Relaxed structures: I4/mmm In(001) on Pm-3m Sc3InN(100)

9 cells of In(001) on 5 of Sc3InN(100), with [010] along [012]; the film is strained by +0.4% and +0.4% in the plane and −0.5% along its normal. The learned potential PET-MAD placed the film on the substrate, for up to three pairs of terminations. DFT then relaxed up to 6 Å on each side of the interface, with the rest of the substrate held and the rest of the film rigid, and the same atoms of each slab alone.

The interface (In60N15Sc45), relaxed in r2SCAN+rVV10:
120
Lattice="4.453 8.9061 0 -8.9061 4.453 0 0 0 36" pbc="T T F"
Sc -2.225 2.226 6.513
Sc -6.678 6.679 6.513
Sc -2.225 6.679 6.513
Sc 2.228 6.679 6.513
Sc -2.225 11.132 6.513
In -4.454 4.449 6.599
In -0.001 4.449 6.599
In -4.454 8.902 6.599
In -0.001 8.902 6.599
In 4.452 8.902 6.599
N -2.227 2.222 8.694
Sc 0.002 2.224 8.68
Sc -6.677 4.449 8.681
Sc -2.224 4.449 8.681
N -6.68 6.675 8.694
Sc -4.451 6.677 8.68
N -2.227 6.675 8.694
Sc 0.002 6.677 8.68
N 2.226 6.675 8.694
Sc -6.677 8.902 8.681
Sc -2.224 8.902 8.681
Sc 2.229 8.902 8.681
Sc -4.451 11.13 8.68
N -2.227 11.128 8.694
Sc 0.002 11.13 8.68
Sc -2.224 2.228 10.905
In -4.453 4.45 10.942
In 0 4.45 10.942
Sc -6.677 6.681 10.905
Sc -2.224 6.681 10.905
Sc 2.229 6.681 10.905
In -4.453 8.903 10.942
In 0 8.903 10.942
Sc -2.224 11.134 10.905
In -4.453 13.356 10.942
Sc -4.453 2.227 13.126
N -2.227 2.227 13.126
Sc 0 2.227 13.126
Sc -6.679 4.453 13.126
Sc -2.227 4.453 13.126
Sc 2.227 4.453 13.126
N -6.68 6.679 13.126
Sc -4.453 6.679 13.126
N -2.226 6.679 13.126
Sc 0 6.679 13.126
N 2.226 6.679 13.126
Sc -2.226 8.906 13.126
Sc 2.226 8.906 13.126
Sc -4.453 11.133 13.126
N -2.227 11.133 13.126
In -0.001 0.001 15.36
Sc -2.227 2.226 15.359
In -4.454 4.452 15.359
In -0.001 4.454 15.359
Sc -6.683 6.681 15.354
Sc -2.228 6.679 15.354
Sc 2.228 6.682 15.356
In -4.454 8.907 15.364
In 0.001 8.906 15.36
Sc -2.227 11.132 15.356
N -6.701 6.684 17.439
N -2.231 6.661 17.439
N 2.23 6.7 17.442
N -2.208 11.127 17.443
N -2.228 2.23 17.46
Sc -4.441 2.231 17.703
Sc -0.016 2.224 17.705
Sc -2.224 4.441 17.701
Sc -6.682 4.453 17.703
Sc 2.216 4.454 17.704
Sc -4.455 6.674 17.7
Sc 0 6.68 17.703
Sc -2.22 8.907 17.703
Sc 2.222 8.92 17.708
Sc -4.454 11.141 17.711
In 0.014 4.393 19.901
In -4.403 4.473 19.885
In -4.451 8.894 19.87
In 4.389 8.901 19.904
In -0.004 8.96 19.891
In -6.644 6.574 20.082
In 2.129 6.638 20.097
In -2.118 6.71 20.084
In -2.258 11.24 20.103
In -2.224 2.204 20.897
In -3.987 6.578 22.435
In -6.691 8.426 22.446
In -2.071 9.257 22.407
In -4.783 11.091 22.397
In -4.986 3.406 22.621
In -0.905 5.103 22.64
In 1.045 8.187 22.639
In -8.132 5.319 22.654
In 0.088 2.897 24.902
In -2.88 4.382 24.902
In -5.849 5.866 24.902
In 1.573 5.866 24.902
In -1.396 7.35 24.902
In -4.365 8.835 24.902
In 3.057 8.835 24.902
In 0.088 10.319 24.902
In -2.88 11.803 24.902
In -2.137 2.15 27.246
In -5.106 3.634 27.246
In -8.075 5.119 27.246
In -0.653 5.119 27.246
In -3.622 6.603 27.246
In -6.59 8.087 27.246
In 0.831 8.087 27.246
In -2.137 9.572 27.246
In -5.106 11.056 27.246
In 0.089 2.896 29.59
In -2.879 4.38 29.59
In -5.848 5.865 29.59
In 1.574 5.865 29.59
In -1.395 7.349 29.59
In -4.364 8.833 29.59
In 3.058 8.833 29.59
In 0.09 10.318 29.59
In -2.879 11.802 29.59

The strained slab of I4/mmm In(001) alone (In45), relaxed in r2SCAN+rVV10:
45
Lattice="4.453 8.9061 0 -8.9061 4.453 0 0 0 22.4" pbc="T T F"
In 0.045 2.926 6.349
In -5.898 5.883 6.344
In -4.41 8.854 6.348
In 3.012 8.867 6.349
In 0.043 10.36 6.349
In -2.921 4.42 6.35
In 1.532 5.893 6.35
In -1.434 7.386 6.35
In -2.932 11.823 6.351
In -2.17 2.182 8.813
In -5.14 3.664 8.815
In -8.108 5.144 8.815
In -0.681 5.148 8.817
In -3.654 6.63 8.813
In -6.62 8.109 8.812
In 0.802 8.12 8.813
In -2.17 9.598 8.816
In -5.14 11.081 8.815
In 0.082 2.912 11.202
In -2.887 4.397 11.202
In -5.855 5.881 11.202
In 1.566 5.881 11.202
In -1.402 7.365 11.202
In -4.371 8.85 11.202
In 3.051 8.85 11.202
In 0.082 10.334 11.202
In -2.887 11.818 11.202
In -2.143 2.165 13.546
In -5.112 3.649 13.546
In -8.081 5.133 13.546
In -0.659 5.133 13.546
In -3.628 6.618 13.546
In -6.596 8.102 13.546
In 0.825 8.102 13.546
In -2.143 9.586 13.546
In -5.112 11.071 13.546
In 0.083 2.911 15.89
In -2.886 4.395 15.89
In -5.854 5.88 15.89
In 1.567 5.88 15.89
In -1.401 7.364 15.89
In -4.37 8.848 15.89
In 3.052 8.848 15.89
In 0.083 10.333 15.89
In -2.885 11.817 15.89
